Relaxed point defects in Sb3O4F7 (P21/m)

Each is one defect in a periodic cell, named by the atoms that it adds and removes. Nearby atoms may have rearranged, and its site needn't be the most stable one. Unless it was free, the lattice is the bulk crystal's, which may come from another functional.

One Sb vacancy (F84O48Sb35, charge -4, atomic moments summing to 0.8 μB), loosely relaxed in r2SCAN+rVV10:
167
Lattice="0 -11.7284 0 -13.4061 0 -0.0001 4.4015 0 -14.6257" pbc="T T T"
O -8.203 -8.777 -14.601
O -8.236 -0.967 -14.559
O -1.521 -4.936 -14.398
O -1.524 -1.032 -14.37
Sb -7.789 -10.738 -14.323
O -1.582 -8.854 -14.336
Sb -7.749 -6.796 -14.279
Sb -1.08 -2.978 -14.269
Sb -7.791 -2.937 -14.307
Sb -1.091 -10.757 -14.2
Sb -1.14 -6.95 -14.245
O -8.391 -4.861 -14.159
F -5.99 -3.006 -13.766
F -6.026 -10.698 -13.651
F 0.657 -6.907 -13.676
F 0.712 -2.956 -13.705
F 0.701 -10.784 -13.626
F -6.17 -6.243 -13.419
O 2.423 -4.939 -13.258
F -4.04 -8.965 -13.227
F -3.963 -4.858 -13.168
F -4.026 -1.058 -13.153
O 2.793 -0.821 -13.151
O 2.778 -8.932 -13.143
O -8.396 -10.724 -12.513
O -8.335 -7.263 -12.515
F -1.666 -6.85 -12.455
F -1.642 -3.003 -12.491
O -8.173 -2.607 -12.465
F -1.606 -10.852 -12.408
F 0.33 -1.059 -11.866
F 0.314 -8.812 -11.848
F 0.278 -4.893 -11.716
Sb 2.121 -8.801 -11.381
Sb 2.12 -4.896 -11.427
Sb 2.134 -0.986 -11.397
O 2.602 -6.85 -11.254
O 2.63 -2.94 -11.311
O 2.561 -10.759 -11.122
O -9.211 -4.893 -11.047
Sb -8.816 -10.754 -10.664
O -9.33 -8.807 -10.653
F -2.569 -8.836 -10.728
Sb -8.769 -6.854 -10.735
F -2.553 -4.913 -10.727
Sb -8.771 -2.942 -10.715
O -9.304 -0.983 -10.707
F -2.545 -1.024 -10.717
F -7.012 -10.741 -10.199
F -6.982 -6.844 -10.204
F -7.009 -3.081 -10.127
F -0.194 -10.79 -10.009
F -0.174 -6.839 -9.999
F -0.167 -2.97 -9.98
F 1.625 -8.761 -9.567
F 1.827 -4.875 -9.574
F 1.653 -1.06 -9.582
F -4.894 -8.825 -9.486
F -4.887 -4.925 -9.508
F -4.883 -1.041 -9.502
F -9.36 -6.614 -8.995
Sb -3.116 -4.911 -8.953
F -9.431 -3.072 -8.971
F -9.355 -10.804 -8.867
Sb -3.117 -8.823 -8.948
Sb -3.111 -1.008 -8.943
O -2.641 -10.78 -8.826
O -2.638 -6.867 -8.838
O -2.633 -2.961 -8.827
O -1.119 -8.818 -8.378
O -1.124 -4.907 -8.363
O -1.118 -1.001 -8.358
Sb -0.638 -10.774 -8.185
Sb -0.647 -6.86 -8.186
Sb -0.639 -2.957 -8.168
F -7.614 -1.085 -8.22
F -7.788 -8.868 -8.121
F -7.622 -4.897 -8.144
F 1.143 -10.761 -7.707
F 1.114 -6.828 -7.642
F 1.127 -2.919 -7.622
F -5.255 -10.829 -7.541
F -5.396 -6.863 -7.518
F -5.366 -3.014 -7.498
F -3.541 -8.81 -7.129
F -10.043 -7.945 -7.134
F -3.539 -4.926 -7.134
F -10.001 -1.144 -7.079
F -3.536 -1.053 -7.125
F -10.057 -4.888 -6.983
F -1.359 -10.744 -6.471
F -1.35 -6.874 -6.466
F -1.354 -2.928 -6.453
O -7.681 -10.82 -6.363
Sb -8.637 -8.949 -6.434
Sb -8.301 -4.971 -6.391
Sb -8.263 -0.998 -6.447
F -10.013 -10.259 -6.341
O -7.834 -6.906 -6.254
O -7.824 -2.972 -6.25
F 0.306 -4.886 -5.882
O -6.286 -8.865 -5.845
O -6.312 -4.941 -5.792
O -6.255 -1.039 -5.844
Sb -5.788 -10.76 -5.726
F 0.548 -8.969 -5.685
Sb -5.898 -6.956 -5.695
Sb -5.849 -2.994 -5.673
F 0.494 -0.78 -5.733
F -4.004 -10.813 -5.195
F -4.104 -6.885 -5.195
F -4.067 -3.017 -5.145
F -10.607 -2.874 -5.094
F -10.641 -6.852 -5.039
F -8.79 -0.872 -4.659
F -8.694 -8.803 -4.574
F -1.839 -8.606 -4.644
F -8.783 -4.893 -4.586
F -1.865 -1.153 -4.63
F -2.014 -4.882 -4.538
Sb -0.212 -4.864 -4.052
O 0.236 -6.783 -3.956
O 0.247 -2.944 -4.016
F -6.315 -10.842 -3.932
Sb -0.132 -8.879 -3.909
F -6.383 -6.88 -3.892
F -6.394 -2.962 -3.886
Sb -0.142 -0.866 -3.938
O -0.36 -10.74 -3.624
O -11.608 -4.858 -3.561
Sb -11.228 -6.845 -3.252
Sb -11.216 -2.873 -3.304
O -11.703 -1.008 -3.281
O -11.712 -8.711 -3.191
F -9.421 -6.827 -2.726
F -9.425 -2.926 -2.735
O -0.98 -8.447 -2.21
O -0.709 -4.797 -2.185
O -0.929 -1.319 -2.206
F -7.269 -8.649 -2.059
F -7.334 -4.912 -2.124
F -7.41 -0.978 -2.118
O -11.697 -10.831 -1.566
O -11.82 -6.42 -1.454
O -11.811 -3.203 -1.488
F -4.951 -10.801 -1.362
F -9.303 -10.067 -1.439
F -4.979 -6.899 -1.397
F -4.944 -2.979 -1.43
F -3.061 -4.938 -0.988
F -9.695 -4.885 -0.888
F -9.743 -1.033 -0.807
F -3.132 -0.967 -0.761
F -3.124 -8.863 -0.744
Sb -8.196 -8.891 -0.458
O -0.79 -10.734 -0.358
Sb -1.277 -8.763 -0.395
F -9.881 -7.959 -0.434
Sb -7.914 -4.947 -0.354
Sb -1.278 -4.881 -0.4
Sb -1.284 -0.975 -0.407
Sb -7.931 -0.998 -0.332
O -7.497 -6.889 -0.164
O -7.453 -2.966 -0.243
O -7.411 -10.818 -0.133
O -0.808 -6.817 -0.122
O -0.846 -2.929 -0.071

One interstitial F atom (F85O48Sb36, charge +1), loosely relaxed in r2SCAN+rVV10:
169
Lattice="0 -11.7284 0 -13.4061 0 -0.0001 4.4015 0 -14.6257" pbc="T T T"
O -8.22 -4.867 -14.5
O -8.232 -8.784 -14.38
O -1.522 -8.786 -14.417
O -1.531 -4.877 -14.413
O -8.249 -0.964 -14.371
O -1.522 -0.966 -14.407
Sb -7.746 -10.735 -14.252
Sb -1.045 -10.739 -14.272
Sb -7.757 -6.824 -14.259
Sb -1.051 -6.829 -14.276
Sb -7.759 -2.92 -14.256
Sb -1.054 -2.923 -14.268
F -5.924 -10.732 -13.827
F 0.76 -10.746 -13.741
F -5.959 -6.826 -13.744
F 0.748 -6.84 -13.734
F -5.965 -2.911 -13.728
F 0.741 -2.92 -13.721
F -4.033 -8.782 -13.219
F -4.038 -4.876 -13.212
F -4.032 -0.961 -13.213
O 2.745 -8.702 -13.141
O 2.796 -4.842 -13.123
O 2.73 -1.083 -13.116
F -1.606 -10.733 -12.503
F -1.616 -6.83 -12.508
O -8.321 -3.007 -12.455
F -1.622 -2.918 -12.501
O -8.13 -10.746 -12.4
O -8.29 -6.727 -12.449
F 0.323 -8.798 -11.88
F 0.332 -4.878 -11.903
F 0.32 -0.949 -11.855
Sb 2.115 -8.782 -11.366
Sb 2.114 -4.873 -11.353
O 2.617 -10.74 -11.261
Sb 2.11 -0.967 -11.338
O 2.587 -6.828 -11.181
O 2.578 -2.921 -11.142
O -9.29 -8.783 -10.763
F -2.571 -8.795 -10.76
F -2.557 -4.87 -10.767
F -2.562 -0.954 -10.756
O -9.318 -4.875 -10.688
O -9.292 -0.966 -10.747
Sb -8.797 -10.738 -10.626
Sb -8.811 -6.826 -10.625
Sb -8.813 -2.923 -10.621
F -7.035 -6.856 -10.086
F -7.03 -2.907 -10.102
F -7.051 -10.74 -9.995
F -0.191 -10.743 -10.002
F -0.187 -6.845 -10.024
F -0.188 -2.899 -10.017
F -4.926 -4.885 -9.558
F -4.928 -8.801 -9.523
F 1.66 -8.811 -9.549
F 1.611 -4.881 -9.548
F -4.929 -0.961 -9.532
F 1.661 -0.928 -9.521
Sb -3.15 -8.779 -8.992
Sb -3.154 -4.877 -9.005
Sb -3.154 -0.965 -8.993
F -9.491 -10.734 -8.879
F -9.432 -6.855 -8.851
O -2.665 -6.828 -8.854
O -2.678 -10.738 -8.827
F -9.412 -2.899 -8.838
O -2.676 -2.919 -8.849
O -1.16 -8.783 -8.373
O -1.16 -4.875 -8.386
O -1.172 -0.964 -8.351
Sb -0.693 -10.735 -8.199
F -7.726 -8.811 -8.19
Sb -0.678 -6.827 -8.216
F -7.71 -4.881 -8.221
Sb -0.69 -2.923 -8.214
F -7.723 -0.94 -8.199
F 1.057 -10.754 -7.595
F 1.081 -6.831 -7.639
F 1.064 -2.896 -7.619
F -5.396 -10.74 -7.484
F -5.469 -6.856 -7.518
F -5.463 -2.912 -7.532
F -3.602 -8.757 -7.171
F -3.63 -4.881 -7.19
F -3.625 -0.97 -7.172
F -10.185 -8.781 -6.996
F -10.153 -4.873 -7.022
F -10.175 -0.975 -6.989
Sb -8.42 -8.766 -6.453
F -1.34 -6.815 -6.462
Sb -8.387 -4.879 -6.475
F -1.375 -2.953 -6.468
Sb -8.405 -0.985 -6.458
F -1.376 -10.713 -6.447
O -7.932 -10.742 -6.276
O -7.909 -6.832 -6.303
O -7.9 -2.922 -6.308
O -6.391 -4.88 -5.855
O -6.411 -8.796 -5.821
F 0.405 -8.77 -5.76
O -6.38 -0.96 -5.849
Sb -5.975 -10.737 -5.713
Sb -5.907 -6.83 -5.699
F 0.466 -4.848 -5.726
Sb -5.904 -2.934 -5.713
F 0.211 -0.98 -5.746
F -4.1 -10.442 -5.166
F -4.134 -6.859 -5.154
F -4.127 -2.95 -5.175
F -10.625 -10.745 -5.064
F -10.682 -6.808 -5.072
F -10.694 -2.939 -5.069
F -8.846 -4.87 -4.658
F -3.088 -0.092 -4.69
F -8.857 -8.777 -4.631
F -1.969 -4.871 -4.594
F -8.828 -0.982 -4.633
F -1.984 -8.757 -4.501
F -2.054 -1.391 -4.367
Sb -0.197 -8.784 -3.987
Sb -0.217 -4.885 -3.983
F -6.342 -10.79 -3.895
O 0.32 -10.748 -3.943
F -6.494 -6.829 -3.934
O 0.287 -6.834 -3.853
F -6.47 -2.91 -3.942
Sb -0.123 -0.969 -3.914
O 0.283 -2.914 -3.81
O -11.555 -0.968 -3.458
O -11.587 -8.786 -3.442
O -11.617 -4.876 -3.358
Sb -11.093 -10.72 -3.249
Sb -11.113 -6.831 -3.248
Sb -11.085 -2.944 -3.237
F -9.312 -6.818 -2.769
F -9.284 -2.941 -2.772
F -9.303 -10.737 -2.734
O -0.681 -8.924 -2.16
F -7.354 -8.794 -2.152
O -0.836 -4.892 -2.203
O -0.794 -0.741 -2.173
F -7.374 -4.878 -2.148
F -7.346 -0.967 -2.145
O -11.796 -10.787 -1.498
O -11.73 -6.907 -1.474
O -11.712 -2.784 -1.471
F -4.935 -10.749 -1.438
F -4.946 -6.835 -1.442
F -4.948 -2.923 -1.435
F -9.718 -8.778 -0.932
F -3.024 -8.791 -0.896
F -9.735 -4.863 -0.909
F -9.711 -0.974 -0.929
F -3.036 -0.992 -0.865
F -3.064 -4.88 -0.822
Sb -7.92 -8.786 -0.381
Sb -1.234 -8.785 -0.352
Sb -7.928 -4.875 -0.375
Sb -1.252 -4.874 -0.355
Sb -7.917 -0.965 -0.375
O -0.75 -2.909 -0.294
Sb -1.247 -0.961 -0.317
O -7.442 -10.739 -0.242
O -7.451 -6.831 -0.245
O -0.755 -6.829 -0.246
O -7.451 -2.921 -0.238
O -0.78 -10.741 -0.099

One interstitial Sb atom (F84O48Sb37, charge +3), loosely relaxed in r2SCAN+rVV10:
169
Lattice="0 -11.7284 0 -13.4061 0 -0.0001 4.4015 0 -14.6257" pbc="T T T"
Sb -0.999 -2.932 -14.595
O -1.507 -4.855 -14.535
O -1.506 -1.009 -14.536
O -8.239 -8.795 -14.369
O -8.25 -4.88 -14.417
O -8.251 -0.982 -14.411
O -1.592 -8.796 -14.267
Sb -7.771 -10.751 -14.238
Sb -1.037 -10.728 -14.225
Sb -1.038 -6.864 -14.224
Sb -7.772 -6.839 -14.237
Sb -7.795 -2.93 -14.246
F -5.947 -10.839 -13.767
F -5.949 -6.745 -13.765
F 0.743 -10.774 -13.676
F 0.742 -6.823 -13.675
F 0.568 -2.932 -13.632
F -6.009 -2.927 -13.513
F -3.868 -4.589 -13.284
F -3.867 -1.273 -13.285
F -4.081 -8.795 -13.15
O 2.746 -8.794 -13.128
O 2.682 -4.708 -13.14
O 2.679 -1.158 -13.142
F -1.9 -2.931 -12.679
F -1.673 -10.933 -12.492
F -1.674 -6.656 -12.492
O -8.442 -2.938 -12.477
O -8.202 -10.8 -12.399
O -8.206 -6.785 -12.4
F 0.312 -8.796 -11.899
F 0.311 -4.863 -11.843
Sb -3.738 -2.934 -11.824
F 0.311 -0.997 -11.842
Sb 2.114 -8.796 -11.365
Sb 2.118 -4.881 -11.341
Sb 2.119 -0.982 -11.341
O 2.597 -10.758 -11.222
O 2.596 -6.834 -11.219
O 2.561 -2.932 -11.075
F -2.553 -8.801 -10.77
O -9.307 -8.796 -10.734
O -9.306 -4.887 -10.717
F -2.705 -4.499 -10.693
F -2.706 -1.366 -10.692
O -9.304 -0.978 -10.722
Sb -8.8 -10.748 -10.6
Sb -8.801 -6.845 -10.599
Sb -8.819 -2.933 -10.615
F -6.982 -2.937 -10.239
F -7.031 -10.766 -10.034
F -0.214 -10.77 -10.048
F -7.031 -6.827 -10.036
F -0.215 -6.824 -10.049
F -0.302 -2.931 -9.995
F -4.932 -8.797 -9.578
F 1.595 -8.797 -9.563
F 1.602 -4.911 -9.535
F -4.853 -4.764 -9.466
F -4.855 -1.103 -9.464
F 1.605 -0.952 -9.535
Sb -3.17 -8.797 -9.014
F -9.468 -10.753 -8.85
O -2.671 -10.796 -8.909
O -2.671 -6.797 -8.91
F -9.467 -6.841 -8.849
F -9.324 -2.932 -8.816
Sb -3.145 -4.885 -8.731
Sb -3.146 -0.98 -8.732
O -2.693 -2.932 -8.633
O -1.175 -8.796 -8.423
O -1.153 -4.884 -8.353
O -1.154 -0.979 -8.353
Sb -0.633 -10.727 -8.229
F -7.718 -8.797 -8.226
Sb -0.633 -6.865 -8.23
F -7.649 -4.889 -8.208
F -7.649 -0.978 -8.208
Sb -0.61 -2.931 -8.149
F 1.164 -2.932 -7.66
F 1.113 -10.744 -7.644
F 1.114 -6.847 -7.645
F -5.369 -10.804 -7.523
F -5.368 -6.789 -7.524
F -5.335 -2.932 -7.454
F -3.585 -8.798 -7.198
F -10.121 -8.794 -6.974
F -10.1 -4.878 -7.019
F -10.1 -0.984 -7.019
F -3.584 -4.923 -6.93
F -3.584 -0.938 -6.93
F -1.373 -10.749 -6.515
Sb -8.345 -8.795 -6.457
F -1.372 -6.84 -6.515
Sb -8.337 -4.889 -6.46
Sb -8.337 -0.974 -6.46
F -1.28 -2.93 -6.407
O -7.847 -10.751 -6.308
O -7.846 -6.84 -6.309
O -7.846 -2.931 -6.303
O -6.331 -8.796 -5.904
F 0.395 -8.794 -5.773
O -6.344 -4.887 -5.815
O -6.344 -0.975 -5.815
Sb -5.861 -10.743 -5.7
Sb -5.861 -6.849 -5.702
F 0.431 -4.841 -5.721
F 0.429 -1.019 -5.724
Sb -5.887 -2.931 -5.646
F -4.089 -10.703 -5.151
F -4.088 -6.889 -5.155
F -10.748 -2.932 -5.054
F -4.126 -2.928 -5.056
F -10.629 -10.765 -5.039
F -10.631 -6.822 -5.038
F -8.775 -8.794 -4.63
F -1.979 -8.794 -4.553
F -8.822 -4.877 -4.649
F -1.976 -4.869 -4.582
F -8.823 -0.986 -4.649
F -1.977 -0.991 -4.578
Sb -0.212 -8.795 -3.991
Sb -0.227 -4.894 -3.961
Sb -0.226 -0.967 -3.961
F -6.435 -10.695 -3.927
O 0.297 -10.746 -3.903
F -6.433 -6.894 -3.929
O 0.296 -6.843 -3.901
F -6.51 -2.93 -3.887
O 0.237 -2.93 -3.707
O -11.607 -8.794 -3.416
O -11.632 -4.88 -3.352
O -11.63 -0.98 -3.357
Sb -11.139 -10.747 -3.241
Sb -11.14 -6.842 -3.24
Sb -11.136 -2.93 -3.224
F -9.306 -2.933 -2.803
F -9.349 -10.772 -2.675
F -9.35 -6.817 -2.673
F -7.298 -4.996 -2.345
F -7.298 -0.868 -2.344
O -0.772 -8.796 -2.171
O -0.858 -5.063 -2.18
O -0.849 -0.795 -2.178
F -7.35 -8.796 -2.047
F -4.802 -2.935 -1.71
O -11.774 -10.734 -1.459
O -11.775 -6.859 -1.459
F -5.002 -10.686 -1.399
F -5.002 -6.91 -1.399
O -11.453 -2.926 -1.349
F -9.772 -8.794 -0.857
F -9.675 -4.835 -0.855
F -9.674 -1.022 -0.857
F -3.07 -8.802 -0.805
F -3.1 -4.836 -0.791
F -3.098 -1.037 -0.798
Sb -7.847 -4.924 -0.594
Sb -7.847 -0.939 -0.592
O -7.384 -2.932 -0.513
O -0.734 -2.931 -0.375
Sb -7.988 -8.796 -0.312
Sb -1.247 -8.796 -0.347
Sb -1.266 -4.891 -0.344
Sb -1.265 -0.972 -0.345
O -7.476 -10.779 -0.16
O -7.476 -6.812 -0.161
O -0.794 -10.753 -0.12
O -0.794 -6.838 -0.123

One interstitial Sb atom (F84O48Sb37, charge +2, atomic moments summing to 0.9 μB), loosely relaxed in r2SCAN+rVV10:
169
Lattice="0 -11.7284 0 -13.4061 0 -0.0001 4.4015 0 -14.6257" pbc="T T T"
O -1.459 -4.914 -14.577
O -1.46 -0.951 -14.574
O -8.223 -4.88 -14.452
O -8.224 -0.985 -14.442
Sb -1.057 -10.724 -14.252
O -8.231 -8.797 -14.312
O -1.616 -8.797 -14.273
Sb -1.057 -6.869 -14.252
Sb -7.753 -10.755 -14.236
Sb -7.754 -6.838 -14.235
Sb -7.774 -2.933 -14.242
F -5.935 -10.853 -13.765
F -5.938 -6.738 -13.759
F 0.733 -10.731 -13.693
F 0.732 -6.87 -13.692
F 0.923 -2.933 -13.614
F -5.991 -2.931 -13.544
F -3.838 -4.554 -13.279
F -3.838 -1.315 -13.28
F -4.108 -8.795 -13.15
O 2.714 -8.791 -13.135
O 2.812 -4.818 -13.106
O 2.806 -1.055 -13.108
F -1.665 -10.896 -12.497
F -1.666 -6.692 -12.498
O -8.373 -2.94 -12.454
F -1.899 -2.934 -12.529
O -8.186 -10.856 -12.395
O -8.195 -6.734 -12.396
F 0.304 -8.795 -11.853
F 0.323 -4.877 -11.892
Sb -3.705 -2.933 -11.876
F 0.322 -0.984 -11.888
Sb 2.111 -8.796 -11.361
Sb 2.115 -0.979 -11.351
Sb 2.115 -4.887 -11.35
O 2.594 -10.754 -11.207
O 2.592 -6.839 -11.201
O 2.564 -2.933 -11.115
O -9.293 -8.797 -10.763
F -2.594 -8.796 -10.738
O -9.32 -4.884 -10.685
F -2.74 -4.621 -10.659
F -2.738 -1.245 -10.66
O -9.317 -0.982 -10.69
Sb -8.806 -10.753 -10.605
Sb -8.807 -6.84 -10.603
Sb -8.825 -2.934 -10.609
F -7.007 -2.941 -10.175
F -7.043 -10.756 -10.016
F -0.234 -10.767 -10.023
F -7.042 -6.84 -10.02
F -0.235 -6.825 -10.024
F -0.32 -2.931 -10.002
F 1.576 -4.899 -9.551
F 1.581 -0.964 -9.55
F -4.956 -8.801 -9.514
F 1.625 -8.798 -9.549
F -4.907 -4.802 -9.404
F -4.905 -1.058 -9.41
Sb -3.186 -8.796 -8.973
O -2.685 -10.78 -8.855
F -9.474 -10.74 -8.853
O -2.687 -6.812 -8.854
F -9.47 -6.856 -8.85
F -9.372 -2.932 -8.818
Sb -3.172 -4.891 -8.742
O -2.711 -2.931 -8.664
Sb -3.171 -0.971 -8.744
O -1.184 -8.795 -8.389
O -1.175 -4.884 -8.34
O -1.174 -0.978 -8.339
Sb -0.656 -10.731 -8.203
F -7.74 -8.798 -8.239
Sb -0.656 -6.859 -8.204
F -7.675 -4.885 -8.214
Sb -0.644 -2.931 -8.156
F -7.676 -0.981 -8.213
F 1.133 -2.932 -7.673
F 1.099 -10.749 -7.637
F 1.099 -6.837 -7.639
F -5.392 -10.8 -7.52
F -5.391 -6.793 -7.522
F -5.37 -2.929 -7.445
F -3.595 -8.8 -7.153
F -10.148 -8.791 -6.984
F -10.126 -4.879 -7.034
F -10.127 -0.984 -7.034
F -3.595 -4.91 -6.936
F -3.594 -0.949 -6.938
F -1.366 -10.752 -6.475
Sb -8.37 -8.795 -6.473
F -1.365 -6.832 -6.476
Sb -8.364 -4.887 -6.467
Sb -8.365 -0.975 -6.467
F -1.303 -2.93 -6.411
O -7.878 -10.751 -6.323
O -7.876 -6.839 -6.325
O -7.875 -2.931 -6.309
O -6.358 -8.795 -5.924
F 0.36 -8.791 -5.777
O -6.375 -4.888 -5.815
O -6.377 -0.973 -5.814
Sb -5.893 -10.742 -5.703
Sb -5.892 -6.848 -5.706
F 0.434 -4.825 -5.716
F 0.43 -1.032 -5.721
Sb -5.917 -2.93 -5.639
F -4.122 -6.87 -5.151
F -4.124 -10.723 -5.145
F -10.777 -2.932 -5.057
F -4.157 -2.922 -5.052
F -10.649 -10.783 -5.05
F -10.654 -6.799 -5.048
F -8.852 -4.874 -4.66
F -8.854 -0.988 -4.659
F -8.803 -8.791 -4.649
F -1.977 -4.864 -4.587
F -1.976 -0.997 -4.584
F -1.998 -8.786 -4.492
Sb -0.213 -8.793 -3.985
Sb -0.23 -4.889 -3.959
Sb -0.228 -0.97 -3.961
F -6.478 -10.663 -3.94
O 0.29 -10.748 -3.905
F -6.475 -6.923 -3.941
O 0.288 -6.84 -3.898
F -6.547 -2.928 -3.887
O 0.23 -2.93 -3.702
O -11.6 -8.794 -3.458
O -11.642 -4.882 -3.34
O -11.638 -0.978 -3.349
Sb -11.14 -10.745 -3.245
Sb -11.14 -6.842 -3.242
Sb -11.139 -2.931 -3.222
F -9.307 -2.935 -2.834
F -9.352 -10.757 -2.7
F -9.351 -6.825 -2.699
F -7.289 -5.024 -2.385
F -7.29 -0.836 -2.385
O -0.888 -5.043 -2.184
O -0.873 -0.812 -2.181
F -7.395 -8.795 -2.064
O -0.672 -8.801 -2.143
F -4.633 -2.929 -1.864
O -11.779 -10.701 -1.464
O -11.776 -6.898 -1.462
F -4.98 -10.595 -1.421
F -4.979 -7.008 -1.419
O -11.473 -2.924 -1.359
F -9.79 -8.793 -0.85
F -3.023 -8.808 -0.867
F -9.615 -4.84 -0.861
F -9.614 -1.019 -0.865
F -3.089 -1.022 -0.755
F -3.094 -4.855 -0.745
Sb -7.772 -4.877 -0.614
Sb -7.772 -0.987 -0.613
O -7.328 -2.932 -0.549
Sb -7.999 -8.796 -0.313
Sb -1.228 -8.797 -0.341
Sb -1.245 -4.897 -0.337
O -0.732 -2.932 -0.334
Sb -1.243 -0.968 -0.337
O -7.497 -10.782 -0.18
O -7.498 -6.81 -0.181
O -0.771 -10.749 -0.126
O -0.77 -6.845 -0.134
Sb -5.092 -2.932 -0.044

F in place of one Sb atom (F85O48Sb35, charge -2, atomic moments summing to 1.7 μB), loosely relaxed in r2SCAN+rVV10:
168
Lattice="0 -11.7284 0 -13.4061 0 -0.0001 4.4015 0 -14.6257" pbc="T T T"
O -8.234 -8.799 -14.615
O -8.257 -0.96 -14.591
O -1.543 -4.962 -14.45
O -1.64 -8.881 -14.415
O -1.556 -1.052 -14.413
Sb -1.124 -10.784 -14.252
Sb -7.888 -10.745 -14.328
Sb -1.172 -6.975 -14.304
Sb -7.763 -6.799 -14.269
Sb -7.798 -2.95 -14.284
Sb -1.102 -3.001 -14.312
O -8.398 -4.871 -14.139
F -6.091 -10.773 -13.813
F 0.696 -2.972 -13.751
F 0.665 -10.787 -13.665
F 0.633 -6.931 -13.749
F -6 -2.995 -13.749
F -6.149 -6.335 -13.437
F -4.131 -8.997 -13.282
O 2.406 -4.955 -13.238
F -3.973 -4.884 -13.196
F -4.07 -1.063 -13.207
O 2.749 -8.973 -13.143
O 2.777 -0.789 -13.142
F -1.644 -10.846 -12.46
O -8.396 -10.726 -12.504
O -8.365 -7.255 -12.505
F -1.678 -6.882 -12.51
F -1.653 -3.022 -12.531
O -8.211 -2.593 -12.457
F 0.302 -8.795 -11.85
F 0.316 -1.069 -11.875
F 0.256 -4.897 -11.712
Sb 2.101 -8.807 -11.371
Sb 2.092 -4.896 -11.407
Sb 2.11 -0.985 -11.383
O 2.614 -2.938 -11.299
O 2.587 -6.854 -11.233
O 2.549 -10.761 -11.109
O -9.239 -4.897 -10.983
Sb -8.83 -10.758 -10.654
O -9.34 -8.816 -10.666
F -2.51 -8.797 -10.745
Sb -8.798 -6.859 -10.709
F -2.491 -4.9 -10.697
Sb -8.795 -2.936 -10.697
O -9.327 -0.977 -10.694
F -2.502 -1.042 -10.731
F -7.025 -10.767 -10.2
F -7.011 -6.754 -10.195
F -7.031 -3.013 -10.107
F -0.156 -10.782 -10.008
F -0.141 -6.807 -9.95
F -0.15 -2.982 -9.936
F 1.62 -8.768 -9.554
F 1.815 -4.876 -9.551
F 1.638 -1.056 -9.566
F -4.856 -8.792 -9.521
F -4.854 -4.889 -9.497
F -4.856 -0.99 -9.519
Sb -3.08 -8.806 -8.975
Sb -3.083 -0.99 -8.965
F -9.382 -6.758 -8.928
Sb -3.086 -4.897 -8.936
F -9.442 -3.02 -8.937
F -9.338 -10.765 -8.843
O -2.612 -10.762 -8.849
O -2.61 -6.85 -8.798
O -2.616 -2.944 -8.779
O -1.094 -8.807 -8.368
F -7.638 -8.761 -8.259
O -1.11 -4.896 -8.283
O -1.1 -0.985 -8.349
Sb -0.616 -10.761 -8.189
F -7.645 -4.875 -8.213
F -7.655 -1.02 -8.242
Sb -0.621 -6.852 -8.14
Sb -0.626 -2.939 -8.126
F 1.16 -10.755 -7.67
F -5.367 -10.753 -7.566
F 1.144 -6.878 -7.586
F -5.359 -6.827 -7.553
F 1.136 -2.889 -7.563
F -5.362 -2.937 -7.54
F -3.554 -8.81 -7.161
F -3.559 -0.968 -7.152
F -3.561 -4.894 -7.121
F -10.049 -8.817 -7.036
F -10.074 -4.884 -7
F -10.059 -0.942 -7.011
F -1.331 -10.744 -6.471
Sb -8.278 -8.781 -6.494
Sb -8.304 -4.879 -6.459
Sb -8.287 -0.975 -6.475
F -1.313 -6.925 -6.414
F -1.325 -2.859 -6.401
O -7.799 -10.743 -6.35
O -7.798 -6.828 -6.346
O -7.805 -2.929 -6.33
O -6.272 -8.788 -5.91
O -6.291 -4.879 -5.861
O -6.278 -0.97 -5.896
F 0.301 -4.882 -5.846
Sb -5.806 -10.743 -5.74
Sb -5.808 -6.832 -5.731
Sb -5.814 -2.927 -5.718
F 0.574 -9.036 -5.602
F 0.555 -0.705 -5.622
F -4.035 -10.745 -5.195
F -4.035 -6.844 -5.19
F -4.042 -2.916 -5.173
F -10.668 -6.924 -5.058
F -10.613 -2.838 -5.056
F -10.549 -10.758 -4.939
F -8.682 -8.749 -4.68
F -8.749 -4.88 -4.65
F -8.685 -0.981 -4.659
F -1.84 -8.801 -4.611
F -1.849 -0.951 -4.592
F -2.024 -4.873 -4.518
F -6.39 -10.735 -3.973
F -6.391 -6.846 -3.966
O 0.24 -6.797 -3.953
Sb -0.226 -4.866 -4.022
F -6.399 -2.911 -3.953
O 0.26 -2.937 -3.989
Sb -0.126 -8.853 -3.851
Sb -0.122 -0.893 -3.862
F -9.935 -10.692 -3.66
O -11.606 -4.868 -3.564
O -0.15 -10.74 -3.348
Sb -11.195 -2.901 -3.256
Sb -11.208 -6.836 -3.244
O -11.68 -1.028 -3.187
O -11.698 -8.704 -3.14
F -9.393 -6.772 -2.784
F -9.398 -2.978 -2.724
F -7.395 -8.718 -2.155
O -0.996 -8.392 -2.188
F -7.375 -4.936 -2.162
O -0.704 -4.808 -2.163
O -0.958 -1.377 -2.181
F -7.443 -0.988 -2.168
O -11.756 -10.748 -1.747
F -5.013 -6.93 -1.46
O -11.843 -6.435 -1.453
O -11.823 -3.232 -1.465
F -4.968 -2.995 -1.474
F -4.977 -10.825 -1.414
F -9.396 -10.157 -1.424
F -3.064 -4.943 -0.996
F -9.729 -4.901 -0.89
F -9.776 -1.069 -0.876
F -3.158 -8.891 -0.782
F -3.168 -0.974 -0.776
F -9.895 -7.985 -0.566
Sb -8.226 -8.933 -0.503
O -0.808 -10.742 -0.41
Sb -1.331 -8.744 -0.383
Sb -7.938 -4.974 -0.385
Sb -1.294 -4.886 -0.378
Sb -7.96 -1.03 -0.38
Sb -1.335 -1.008 -0.388
O -7.478 -2.99 -0.282
O -7.446 -10.844 -0.195
O -7.526 -6.92 -0.223
O -0.824 -6.82 -0.101
O -0.856 -2.939 -0.044
